Relaxed crystal structures

Na5InSe4 (Pbca), relaxed in r2SCAN+rVV10:
{"group": "Pbca", "cell": {"a": 13.313, "b": 12.893, "c": 13.328}, "sites": [["In", "8c", 0.1431, 0.1143, 0.129], ["Na", "8c", 0.1268, 0.3915, 0.1583], ["Na", "8c", 0.1201, 0.1467, 0.3922], ["Na", "8c", 0.3923, 0.3424, 0.1168], ["Na", "8c", 0.3824, 0.0926, 0.3556], ["Na", "8c", 0.3502, 0.366, 0.3881], ["Se", "8c", 0.2434, -0.008, 0.0125], ["Se", "8c", 0.0163, 0.2378, 0.0393], ["Se", "8c", 0.0395, -0.0014, 0.2534], ["Se", "8c", 0.2541, 0.2309, 0.2431]]}

K5InSe4 (Pbca), relaxed in r2SCAN+rVV10:
{"group": "Pbca", "cell": {"a": 14.308, "b": 13.873, "c": 14.888}, "sites": [["In", "8c", 0.1522, 0.1015, 0.1403], ["K", "8c", 0.1239, 0.3805, 0.174], ["K", "8c", 0.1131, 0.1359, 0.4021], ["K", "8c", 0.3826, 0.3254, 0.1094], ["K", "8c", 0.3874, 0.0579, 0.3672], ["K", "8c", 0.3468, 0.3438, 0.3927], ["Se", "8c", 0.2541, 0.0004, 0.0296], ["Se", "8c", 0.0351, 0.2111, 0.0494], ["Se", "8c", 0.0592, -0.0142, 0.2478], ["Se", "8c", 0.2543, 0.2061, 0.2471]]}

Ba5In2Se8 (Fmm2), relaxed in r2SCAN:
{"group": "Fmm2", "cell": {"a": 12.105, "b": 15.226, "c": 11.353}, "sites": [["In", "8c", 0, 0.2472, 0], ["Se", "8c", 0, 0.1334, 0.1743], ["Se", "8c", 0, 0.1368, 0.8282], ["Se", "16e", 0.1687, 0.3544, 0.0023], ["Ba", "8b", 0.25, 0.25, 0.253], ["Ba", "8d", 0.1474, 0, -0.003], ["Ba", "4a", 0, 0, 0.403]]}

Ba5In2Se8 (Cmcm), relaxed in r2SCAN+rVV10:
{"group": "Cmcm", "cell": {"a": 12.024, "b": 11.239, "c": 15.144}, "sites": [["Ba", "4c", 0, 0.1485, 0.25], ["Ba", "8e", 0.2539, 0, 0], ["Ba", "8g", 0.147, 0.7463, 0.25], ["In", "8f", 0, 0.255, 0.5025], ["Se", "8f", 0, 0.0771, 0.6153], ["Se", "8f", 0, 0.4268, 0.6146], ["Se", "16h", 0.1696, 0.2477, 0.1045]]}

K5InS4 (Pbca), relaxed in r2SCAN+rVV10:
{"group": "Pbca", "cell": {"a": 13.782, "b": 13.37, "c": 14.305}, "sites": [["In", "8c", 0.1524, 0.1027, 0.1395], ["K", "8c", 0.1232, 0.383, 0.174], ["K", "8c", 0.1132, 0.1355, 0.403], ["K", "8c", 0.3834, 0.3244, 0.1095], ["K", "8c", 0.3862, 0.0596, 0.3658], ["K", "8c", 0.347, 0.3445, 0.3913], ["S", "8c", 0.2528, 0.0017, 0.03], ["S", "8c", 0.0354, 0.2115, 0.0512], ["S", "8c", 0.0605, -0.0126, 0.246], ["S", "8c", 0.2519, 0.207, 0.2464]]}

K5InSe4 (Pbca), relaxed in r2SCAN+rVV10:
{"group": "Pbca", "cell": {"a": 16.147, "b": 15.12, "c": 11.31}, "sites": [["In", "8c", 0.1237, 0.1163, 0.1285], ["K", "8c", 0.1634, 0.1404, 0.4618], ["K", "8c", 0.374, 0.3689, 0.1154], ["K", "8c", 0.3951, 0.1064, 0.2748], ["K", "8c", 0.0811, 0.3485, 0.2877], ["K", "8c", 0.3428, 0.3517, 0.4377], ["Se", "8c", 0.1906, 0.0238, -0.0388], ["Se", "8c", 0.0103, 0.2285, 0.0512], ["Se", "8c", 0.0612, 0.0131, 0.2917], ["Se", "8c", 0.2393, 0.2281, 0.2044]]}

K5InSe4 (P21/m), relaxed in r2SCAN+rVV10:
{"group": "P2_1/m", "cell": {"a": 7.194, "b": 10.136, "c": 9.086, "beta": 91.53}, "sites": [["K", "2a", 0, 0, 0], ["K", "2e", 0.0474, 0.25, 0.4856], ["K", "2e", 0.306, 0.25, 0.8513], ["K", "4f", 0.3305, 0.5276, 0.3339], ["In", "2e", 0.6543, 0.25, 0.183], ["Se", "2e", 0.2934, 0.25, 0.1907], ["Se", "2e", 0.7562, 0.25, 0.9064], ["Se", "4f", 0.2178, 0.5345, 0.6813]]}

K5InSe4 (P21/c), relaxed in r2SCAN+rVV10:
{"group": "P2_1/c", "cell": {"a": 11.741, "b": 10.12, "c": 14.547, "beta": 129.61}, "sites": [["In", "4e", 0.1844, 0.2435, 0.1705], ["Se", "4e", 0.1964, 0.2351, 0.9983], ["Se", "4e", 0.9067, 0.2503, 0.0817], ["Se", "4e", 0.3196, 0.4636, 0.293], ["Se", "4e", 0.3173, 0.0317, 0.3084], ["K", "4e", 0.016, 0.0111, 0.7656], ["K", "4e", 0.4869, 0.2383, 0.0166], ["K", "4e", 0.8555, 0.2426, 0.3324], ["K", "4e", 0.3281, 0.5191, 0.0674], ["K", "4e", 0.341, 0.9603, 0.1024]]}

K5InSe4 (Pmn21), relaxed in r2SCAN+rVV10:
{"group": "Pmn2_1", "cell": {"a": 10.198, "b": 8.903, "c": 8.008}, "sites": [["K", "2a", 0, 0.2257, 0], ["K", "4b", 0.2046, 0.9703, 0.3349], ["K", "4b", 0.2342, 0.3639, 0.5201], ["In", "2a", 0, 0.8338, 0.7198], ["Se", "2a", 0, 0.1166, 0.6128], ["Se", "2a", 0, 0.8549, 0.0445], ["Se", "4b", 0.2152, 0.7086, 0.6258]]}
